Relaxed structures: SnSe2 on ZnPS3

In the stack, the two sheets are strained by up to about 3% to share a cell.

The stack (P6S18Se14Sn7Zn6), relaxed in r2SCAN+rVV10:
51
Lattice="10.1989 0 0 -5.0995 8.8325 0 0 0 23.896" pbc="T T F"
S 1.693 0.98 6.994
S 5.1 0.994 6.995
S 8.508 0.979 6.993
S 0.001 3.938 6.996
S 3.41 3.924 6.995
S 6.793 3.922 6.995
S -1.69 6.867 6.995
S 1.693 6.868 6.995
S 5.101 6.882 6.992
P 0.001 0.003 7.505
P 5.101 2.947 7.508
P 0.002 5.892 7.51
Zn 3.4 0.001 8.593
Zn 6.8 0.001 8.594
Zn -1.699 2.945 8.594
Zn 1.701 2.946 8.594
Zn -3.399 5.889 8.593
Zn 3.401 5.89 8.594
P 0 0.003 9.693
P 5.102 2.947 9.701
P 0.003 5.892 9.703
S -0.006 1.956 10.205
S 3.405 1.975 10.209
S 6.792 1.966 10.211
S -1.69 4.916 10.212
S 1.695 4.912 10.212
S 5.11 4.902 10.203
S 0.002 7.847 10.212
S 3.411 7.85 10.195
S -3.404 7.865 10.195
Se 4.684 1.01 13.744
Se 1.045 2.274 13.748
Se 7.595 3.534 13.745
Se 3.947 4.797 13.747
Se 0.306 6.058 13.745
Se -3.332 7.315 13.754
Se 3.224 8.589 13.752
Sn 0.31 0.171 15.32
Sn 6.866 1.433 15.316
Sn 3.223 2.694 15.316
Sn -0.42 3.955 15.318
Sn 6.139 5.217 15.318
Sn 2.496 6.478 15.318
Sn -1.147 7.741 15.318
Se 2.496 0.591 16.886
Se 9.052 1.854 16.887
Se 5.408 3.115 16.885
Se 1.765 4.377 16.887
Se -1.874 5.637 16.887
Se 4.68 6.9 16.886
Se 1.039 8.16 16.885
